Relaxed point defects in CdGa4Sb4S (R3m)

Each is one defect in a periodic cell, named by the atoms that it adds and removes. Nearby atoms may have rearranged, and its site needn't be the most stable one. Unless it was free, the lattice is the bulk crystal's, which may come from another functional.

One interstitial Cd atom (Cd8Ga28S7Sb28, charge +2), relaxed in r2SCAN+rVV10:
71
Lattice="-8.5777 -7.4285 0 2.1444 -11.1427 0 0 -2.4762 17.4599" pbc="T T T"
Cd -2.14 -11.153 0.023
Cd -4.296 -14.697 0.087
Cd 2.003 -11.232 0.09
Cd -6.473 -11.128 0.063
Cd -4.157 -7.523 0.087
Cd 0.026 -7.406 0.059
Cd -2.146 -3.773 0.057
S -6.416 -16.117 0.915
S -0.047 -12.438 0.94
S -4.298 -12.326 0.941
S -6.439 -8.654 0.933
S -2.092 -8.701 0.932
S -4.317 -4.977 0.922
S 0.002 -4.959 0.944
Ga -6.442 -16.097 3.247
Ga -4.3 -12.388 3.275
Ga -0.009 -12.378 3.274
Ga -6.445 -8.654 3.27
Ga -2.165 -8.664 3.265
Ga -4.31 -4.953 3.257
Ga -0.011 -4.949 3.26
Sb -6.44 -13.639 4.109
Sb -2.143 -13.635 4.115
Sb -4.296 -9.921 4.111
Sb -0.004 -9.906 4.101
Sb -6.44 -6.193 4.121
Sb -2.147 -6.195 4.105
Sb 0.003 -2.486 4.117
Ga -4.293 -17.335 6.77
Ga -6.439 -13.648 6.755
Ga -2.145 -13.626 6.768
Ga -4.294 -9.915 6.761
Ga -0.024 -9.902 6.751
Ga -2.139 -6.189 6.753
Ga -0.011 -2.481 6.766
Sb -6.446 -18.577 7.611
Sb -6.432 -11.179 7.609
Sb -2.143 -11.161 7.65
Sb -4.271 -7.442 7.616
Sb -4.278 -14.873 7.655
Sb 0.001 -7.446 7.657
Sb -2.138 -3.733 7.653
Ga -6.477 -18.557 10.248
Ga -6.434 -11.217 10.244
Ga -4.29 -14.869 10.302
Ga -2.142 -11.165 10.298
Ga -4.239 -7.42 10.25
Ga 0.004 -7.442 10.31
Ga -2.144 -3.732 10.299
Sb -6.421 -8.696 10.944
Sb -6.418 -16.121 11.183
Sb -2.136 -16.12 11.174
Sb -4.277 -12.404 11.18
Sb 0.016 -12.411 11.173
Sb -2.13 -8.702 11.175
Sb 0.007 -4.976 11.181
Ga -6.435 -8.691 13.519
Ga -6.505 -16.119 13.822
Ga -2.077 -16.104 13.811
Ga -4.304 -12.46 13.818
Ga -0.053 -12.355 13.811
Ga -2.118 -8.629 13.816
Ga 0.036 -5.017 13.822
Sb -4.275 -17.361 14.631
Sb -4.273 -9.941 14.638
Sb 0.002 -2.499 14.634
Sb -2.132 -13.657 14.726
Sb -6.418 -13.677 14.758
Sb -0.022 -9.933 14.756
Sb -2.112 -6.204 14.756
Cd -6.432 -8.671 16.291

One interstitial Cd atom (Cd8Ga28S7Sb28), relaxed in r2SCAN+rVV10:
71
Lattice="-8.5777 -7.4285 0 2.1444 -11.1427 0 0 -2.4762 17.4599" pbc="T T T"
Cd -4.393 -14.928 0.033
Cd -6.468 -11.104 0.032
Cd -4.265 -7.488 0.02
Cd -8.52 -7.406 0.024
Cd -2.031 -3.783 0.042
Cd -2.169 -11.038 0.052
S -6.466 -16.094 0.933
S 0.134 -12.339 0.947
S -6.411 -8.654 0.915
S -2.103 -8.657 0.942
S -4.281 -5.079 0.934
S 0.021 -4.989 0.935
S -4.415 -12.33 0.961
Ga 0.023 -12.356 3.234
Ga -4.342 -12.346 3.25
Ga -6.443 -8.644 3.226
Ga -4.308 -4.973 3.226
Ga -6.455 -16.077 3.252
Ga -2.14 -8.655 3.261
Ga -0.015 -4.943 3.254
Sb -2.149 -13.618 4.034
Sb -6.449 -13.622 4.119
Sb -4.291 -9.887 4.107
Sb 0.006 -9.906 4.125
Sb -6.45 -6.188 4.105
Sb -2.149 -6.19 4.111
Sb 0.008 -2.475 4.099
Ga -4.3 -17.338 6.745
Ga -6.447 -13.645 6.747
Ga -2.15 -13.625 6.681
Ga -4.292 -9.9 6.745
Ga -2.148 -6.186 6.75
Ga 0.006 -2.484 6.736
Ga -0.009 -9.911 6.761
Sb -6.426 -18.59 7.628
Sb -4.275 -14.869 7.606
Sb -6.423 -11.171 7.597
Sb -2.145 -11.175 7.61
Sb -4.285 -7.438 7.623
Sb -0.008 -7.444 7.637
Sb -2.141 -3.715 7.607
Ga -4.308 -14.836 10.245
Ga -6.443 -11.134 10.226
Ga -6.426 -18.56 10.267
Ga -2.147 -11.15 10.252
Ga -4.297 -7.437 10.258
Ga -0.014 -7.409 10.272
Ga -2.135 -3.691 10.25
Sb -6.435 -16.087 11.13
Sb -2.14 -16.093 11.072
Sb -4.298 -12.374 11.121
Sb 0.019 -12.377 11.143
Sb -6.425 -8.687 11.137
Sb -2.142 -8.684 11.119
Sb 0.01 -4.941 11.143
Ga -2.152 -16.08 13.689
Ga -6.451 -16.054 13.767
Ga -4.323 -12.354 13.758
Ga 0.044 -12.361 13.783
Ga -6.426 -8.714 13.772
Ga -2.148 -8.703 13.755
Ga 0.027 -4.935 13.784
Sb -4.34 -17.387 14.632
Sb -2.14 -13.541 14.645
Sb -2.083 -6.244 14.634
Sb -6.418 -13.614 14.711
Sb -4.269 -9.917 14.703
Sb 0.02 -9.903 14.674
Sb 0.02 -2.49 14.708
Cd -2.14 -16.092 16.48
Cd 0.002 -9.907 17.435

One interstitial Cd atom (Cd17Ga64S16Sb64, charge +1, atomic moments summing to 0.5 μB), relaxed in r2SCAN+rVV10:
161
Lattice="-17.1554 0 0 -8.5777 -14.857 0 -8.5777 4.9523 17.4599" pbc="T T T"
Cd -19.265 -11.124 0.014
Cd -10.758 -11.124 0.016
Cd -6.437 -10.994 0.042
Cd -15.012 -3.762 0.01
Cd -12.745 -0.081 0.041
Cd -0.122 -0.079 0.04
S -21.393 -12.355 0.915
S -17.141 -12.387 0.894
S -12.882 -12.387 0.894
S -8.63 -12.356 0.918
S -19.297 -8.655 0.895
S -15.012 -8.669 0.888
S -10.726 -8.654 0.895
S -6.433 -8.604 0.916
S -17.167 -4.966 0.894
S -12.856 -4.966 0.894
S -8.57 -4.951 0.896
S -4.296 -4.951 0.896
S -15.013 -1.308 0.917
S -10.669 -1.271 0.913
S -2.198 -1.271 0.914
S -6.434 -1.249 0.896
Ga -25.752 -12.373 3.23
Ga -21.435 -12.374 3.227
Ga -17.155 -12.383 3.205
Ga -12.873 -12.381 3.204
Ga -23.59 -8.655 3.24
Ga -19.303 -8.662 3.206
Ga -15.014 -8.666 3.199
Ga -10.727 -8.662 3.206
Ga -21.448 -4.954 3.208
Ga -17.16 -4.954 3.205
Ga -12.867 -4.955 3.205
Ga -8.58 -4.953 3.208
Ga -15.015 -1.252 3.23
Ga -19.31 -1.242 3.237
Ga -10.717 -1.241 3.236
Ga -6.438 -1.237 3.208
Sb -23.593 -13.616 4.07
Sb -19.297 -13.617 4.089
Sb -15.013 -13.619 4.076
Sb -10.734 -13.618 4.09
Sb -21.444 -9.898 4.09
Sb -17.159 -9.903 4.072
Sb -12.871 -9.903 4.074
Sb -8.583 -9.896 4.088
Sb -19.304 -6.186 4.077
Sb -15.014 -6.189 4.073
Sb -10.723 -6.187 4.077
Sb -6.437 -6.175 4.095
Sb -17.162 -2.482 4.09
Sb -12.865 -2.48 4.089
Sb -8.571 -2.48 4.089
Sb -4.303 -2.48 4.088
Ga -25.732 -9.902 6.733
Ga -21.45 -9.903 6.734
Ga -17.16 -9.909 6.718
Ga -12.866 -9.909 6.72
Ga -23.591 -6.185 6.741
Ga -19.311 -6.186 6.718
Ga -15.013 -6.187 6.719
Ga -10.714 -6.186 6.718
Ga -21.45 -2.48 6.732
Ga -17.165 -2.48 6.734
Ga -12.86 -2.479 6.733
Ga -8.576 -2.481 6.733
Ga -19.304 1.23 6.733
Ga -15.012 1.238 6.719
Ga -10.721 1.229 6.733
Ga -6.434 1.224 6.717
Sb -15.013 -11.154 7.585
Sb -27.878 -11.144 7.609
Sb -23.591 -11.145 7.614
Sb -19.302 -11.145 7.608
Sb -25.734 -7.426 7.614
Sb -21.447 -7.425 7.612
Sb -17.165 -7.424 7.586
Sb -12.861 -7.423 7.585
Sb -23.59 -3.712 7.626
Sb -19.309 -3.715 7.613
Sb -15.013 -3.712 7.608
Sb -10.717 -3.716 7.614
Sb -21.448 -0.004 7.612
Sb -17.155 0 7.61
Sb -12.871 0 7.611
Sb -8.576 -0.005 7.612
Ga -15.009 -11.188 10.223
Ga -17.192 -7.408 10.225
Ga -12.826 -7.408 10.224
Ga -27.871 -11.15 10.254
Ga -23.587 -11.144 10.261
Ga -19.302 -11.147 10.253
Ga -25.724 -7.425 10.258
Ga -21.45 -7.426 10.254
Ga -23.588 -3.72 10.273
Ga -19.312 -3.712 10.255
Ga -15.012 -3.709 10.253
Ga -10.709 -3.711 10.255
Ga -21.448 -0.013 10.255
Ga -17.154 -0.003 10.256
Ga -12.865 -0.002 10.257
Ga -8.574 -0.012 10.254
Sb -15.008 -8.667 10.979
Sb -27.867 -8.669 11.135
Sb -23.586 -8.668 11.144
Sb -19.307 -8.666 11.136
Sb -17.163 -4.944 11.13
Sb -12.86 -4.944 11.13
Sb -23.588 -1.241 11.149
Sb -19.299 -1.238 11.142
Sb -15.009 -1.236 11.143
Sb -10.72 -1.238 11.142
Sb -21.44 2.466 11.132
Sb -17.152 2.473 11.142
Sb -12.865 2.475 11.141
Sb -8.578 2.467 11.132
Sb -25.733 -4.955 11.151
Sb -21.442 -4.957 11.151
Ga -15.01 -8.67 13.574
Ga -23.587 -8.666 13.789
Ga -27.837 -8.638 13.776
Ga -19.338 -8.636 13.777
Ga -25.727 -4.953 13.792
Ga -21.454 -4.951 13.792
Ga -17.208 -4.939 13.771
Ga -12.815 -4.935 13.77
Ga -23.589 -1.254 13.791
Ga -19.302 -1.245 13.787
Ga -15.008 -1.24 13.787
Ga -10.716 -1.245 13.788
Ga -21.452 2.414 13.773
Ga -8.569 2.416 13.772
Ga -17.15 2.473 13.786
Ga -12.863 2.474 13.784
Sb -29.988 -9.933 14.615
Sb -17.187 -9.931 14.616
Sb -15.011 -6.146 14.613
Sb -25.725 -9.909 14.679
Sb -21.447 -9.909 14.679
Sb -27.865 -6.185 14.7
Sb -23.589 -6.193 14.682
Sb -19.316 -6.183 14.701
Sb -25.732 -2.48 14.683
Sb -21.442 -2.478 14.682
Sb -17.153 -2.473 14.679
Sb -12.863 -2.471 14.68
Sb -23.589 1.216 14.698
Sb -19.291 1.232 14.678
Sb -15.006 1.237 14.679
Sb -10.725 1.231 14.68
Cd -32.164 -8.659 16.349
Cd -25.704 -9.896 17.447
Cd -21.473 -9.897 17.446
Cd -23.589 -6.187 17.45
Cd -29.998 -2.457 17.447
Cd -17.178 -2.457 17.447
Cd -27.884 1.208 17.447
Cd -19.293 1.208 17.446
Cd -15.01 1.237 17.448
Cd -25.73 -2.481 17.45
Cd -21.449 -2.481 17.45
